Relaxed structures from a DFT study of Ru(CO) adsorbed on Al-terminated RuAl(100)

They can include metastable forms and reference structures, such as a clean host or a free molecule. Learned potentials proposed many of the starting structures, and made any amorphous part.

A slab (Al48CORu37), relaxed in rev-vdW-DF2 with the first 48 atoms held:
87
Lattice="10.7907 0 0 -4.1503 9.9606 0 0 0 27.5" pbc="T T F"
Al 0 0 6
Al 4.15 0.83 6
Al 8.3 1.66 6
Al 1.66 2.49 6
Al 5.81 3.32 6
Al -0.83 4.15 6
Al 3.32 4.98 6
Al 7.471 5.81 6
Al 0.83 6.64 6
Al 4.98 7.471 6
Al -1.66 8.3 6
Al 2.49 9.131 6
Ru 2.075 0.415 7.496
Ru 6.225 1.245 7.496
Ru -0.415 2.075 7.496
Ru 3.735 2.905 7.496
Ru 7.886 3.735 7.496
Ru 1.245 4.565 7.496
Ru 5.395 5.395 7.496
Ru -1.245 6.225 7.496
Ru 2.905 7.056 7.496
Ru 7.055 7.886 7.496
Ru 0.415 8.716 7.496
Ru 4.565 9.546 7.496
Al 0 0 8.993
Al 4.15 0.83 8.993
Al 8.3 1.66 8.993
Al 1.66 2.49 8.993
Al 5.81 3.32 8.993
Al -0.83 4.15 8.993
Al 3.32 4.98 8.993
Al 7.471 5.81 8.993
Al 0.83 6.64 8.993
Al 4.98 7.471 8.993
Al -1.66 8.3 8.993
Al 2.49 9.131 8.993
Ru 2.075 0.415 10.489
Ru 6.225 1.245 10.489
Ru -0.415 2.075 10.489
Ru 3.735 2.905 10.489
Ru 7.886 3.735 10.489
Ru 1.245 4.565 10.489
Ru 5.395 5.395 10.489
Ru -1.245 6.225 10.489
Ru 2.905 7.056 10.489
Ru 7.055 7.886 10.489
Ru 0.415 8.716 10.489
Ru 4.565 9.546 10.489
Al 4.15 0.842 11.982
Al 8.297 1.662 11.974
Al 1.663 2.488 11.974
Al 5.811 3.308 11.982
Al -0.833 4.152 11.974
Al 3.327 4.962 11.973
Al 7.482 5.815 11.982
Al 0.811 6.64 11.973
Al 5 7.471 11.973
Al -1.671 8.296 11.982
Al 2.483 9.149 11.973
Al -4.147 9.959 11.974
Ru 2.905 7.055 13.372
Ru 2.072 0.417 13.535
Ru -0.415 2.075 13.541
Ru 7.889 3.733 13.535
Ru 1.251 4.575 13.506
Ru 5.392 5.398 13.517
Ru 0.419 8.713 13.516
Ru 4.558 9.536 13.506
Ru 6.229 1.219 13.565
Ru 3.731 2.931 13.565
Ru -1.219 6.232 13.565
Ru 7.03 7.879 13.565
Al 4.146 0.831 14.8
Al 8.301 1.645 14.799
Al 1.659 2.506 14.799
Al 5.815 3.319 14.8
Al -0.816 4.156 14.799
Al 7.473 5.807 14.8
Al -1.662 8.304 14.8
Al 6.626 9.955 14.799
Al 3.305 5.051 14.912
Al 0.901 6.654 14.913
Al 4.909 7.458 14.913
Al 2.505 9.06 14.915
Ru 2.905 7.057 16.31
C 2.901 7.071 18.208
O 2.898 7.085 19.371

A slab (Al48CORu37), relaxed in rev-vdW-DF2 with the first 48 atoms held:
87
Lattice="10.7907 0 0 -4.1503 9.9606 0 0 0 27.5" pbc="T T F"
Al 0 0 6
Al 4.15 0.83 6
Al 8.3 1.66 6
Al 1.66 2.49 6
Al 5.81 3.32 6
Al -0.83 4.15 6
Al 3.32 4.98 6
Al 7.471 5.81 6
Al 0.83 6.64 6
Al 4.98 7.471 6
Al -1.66 8.3 6
Al 2.49 9.131 6
Ru 2.075 0.415 7.496
Ru 6.225 1.245 7.496
Ru -0.415 2.075 7.496
Ru 3.735 2.905 7.496
Ru 7.886 3.735 7.496
Ru 1.245 4.565 7.496
Ru 5.395 5.395 7.496
Ru -1.245 6.225 7.496
Ru 2.905 7.056 7.496
Ru 7.055 7.886 7.496
Ru 0.415 8.716 7.496
Ru 4.565 9.546 7.496
Al 0 0 8.993
Al 4.15 0.83 8.993
Al 8.3 1.66 8.993
Al 1.66 2.49 8.993
Al 5.81 3.32 8.993
Al -0.83 4.15 8.993
Al 3.32 4.98 8.993
Al 7.471 5.81 8.993
Al 0.83 6.64 8.993
Al 4.98 7.471 8.993
Al -1.66 8.3 8.993
Al 2.49 9.131 8.993
Ru 2.075 0.415 10.489
Ru 6.225 1.245 10.489
Ru -0.415 2.075 10.489
Ru 3.735 2.905 10.489
Ru 7.886 3.735 10.489
Ru 1.245 4.565 10.489
Ru 5.395 5.395 10.489
Ru -1.245 6.225 10.489
Ru 2.905 7.056 10.489
Ru 7.055 7.886 10.489
Ru 0.415 8.716 10.489
Ru 4.565 9.546 10.489
Al 0.011 0.004 11.982
Al 4.131 0.83 11.973
Al 8.32 1.66 11.973
Al 1.65 2.486 11.982
Al 5.803 3.338 11.973
Al -0.827 4.148 11.974
Al 3.32 4.992 11.982
Al 7.468 5.812 11.974
Al 0.833 6.638 11.974
Al 4.981 7.458 11.982
Al -1.663 8.303 11.975
Al 2.498 9.112 11.973
Ru 6.226 1.245 13.372
Ru 3.739 2.903 13.518
Ru 7.879 3.725 13.505
Ru 1.242 4.567 13.535
Ru -1.245 6.225 13.542
Ru 7.059 7.883 13.536
Ru 0.422 8.726 13.507
Ru 4.562 9.548 13.517
Ru 2.102 0.422 13.566
Ru -0.44 2.068 13.565
Ru 5.399 5.369 13.566
Ru 2.902 7.082 13.565
Al 1.658 2.494 14.8
Al -0.844 4.144 14.799
Al 3.316 4.982 14.8
Al 7.472 5.795 14.799
Al 0.83 6.656 14.799
Al 4.985 7.47 14.8
Al -1.645 8.306 14.799
Al -4.147 9.957 14.8
Al 4.223 0.844 14.914
Al 8.232 1.647 14.913
Al 5.827 3.25 14.914
Al 2.476 9.201 14.913
Ru 6.231 1.247 16.312
C 6.249 1.255 18.209
O 6.261 1.262 19.372

A slab (Al48CORu37), relaxed in rev-vdW-DF2 with the first 48 atoms held:
87
Lattice="10.7907 0 0 -4.1503 9.9606 0 0 0 27.5" pbc="T T F"
Al 0 0 6
Al 4.15 0.83 6
Al 8.3 1.66 6
Al 1.66 2.49 6
Al 5.81 3.32 6
Al -0.83 4.15 6
Al 3.32 4.98 6
Al 7.471 5.81 6
Al 0.83 6.64 6
Al 4.98 7.471 6
Al -1.66 8.3 6
Al 2.49 9.131 6
Ru 2.075 0.415 7.496
Ru 6.225 1.245 7.496
Ru -0.415 2.075 7.496
Ru 3.735 2.905 7.496
Ru 7.886 3.735 7.496
Ru 1.245 4.565 7.496
Ru 5.395 5.395 7.496
Ru -1.245 6.225 7.496
Ru 2.905 7.056 7.496
Ru 7.055 7.886 7.496
Ru 0.415 8.716 7.496
Ru 4.565 9.546 7.496
Al 0 0 8.993
Al 4.15 0.83 8.993
Al 8.3 1.66 8.993
Al 1.66 2.49 8.993
Al 5.81 3.32 8.993
Al -0.83 4.15 8.993
Al 3.32 4.98 8.993
Al 7.471 5.81 8.993
Al 0.83 6.64 8.993
Al 4.98 7.471 8.993
Al -1.66 8.3 8.993
Al 2.49 9.131 8.993
Ru 2.075 0.415 10.489
Ru 6.225 1.245 10.489
Ru -0.415 2.075 10.489
Ru 3.735 2.905 10.489
Ru 7.886 3.735 10.489
Ru 1.245 4.565 10.489
Ru 5.395 5.395 10.489
Ru -1.245 6.225 10.489
Ru 2.905 7.056 10.489
Ru 7.055 7.886 10.489
Ru 0.415 8.716 10.489
Ru 4.565 9.546 10.489
Al 4.143 0.848 11.973
Al 8.304 1.658 11.974
Al 1.66 2.502 11.982
Al 5.807 3.322 11.974
Al -0.827 4.148 11.974
Al 3.32 4.968 11.982
Al 7.467 5.812 11.974
Al 0.837 6.622 11.973
Al 4.992 7.475 11.982
Al -1.68 8.3 11.973
Al 2.51 9.131 11.973
Al 6.629 9.956 11.982
Ru 0.415 8.715 13.372
Ru 2.079 0.413 13.517
Ru 6.219 1.235 13.506
Ru -0.418 2.078 13.535
Ru 7.886 3.735 13.542
Ru 5.399 5.393 13.535
Ru -1.238 6.235 13.507
Ru 2.901 7.058 13.518
Ru 3.739 2.879 13.566
Ru 1.241 4.592 13.565
Ru 7.081 7.892 13.565
Ru 4.54 9.539 13.566
Al -0.002 0.004 14.8
Al 8.286 1.655 14.799
Al 1.656 2.491 14.8
Al 5.811 3.305 14.799
Al -0.831 4.166 14.8
Al 3.324 4.98 14.8
Al 7.485 5.816 14.799
Al 4.983 7.467 14.8
Al 4.166 0.76 14.914
Al 0.815 6.711 14.913
Al -1.589 8.314 14.913
Al 2.419 9.118 14.914
Ru 0.416 8.718 16.312
C 0.427 8.737 18.21
O 0.436 8.754 19.372
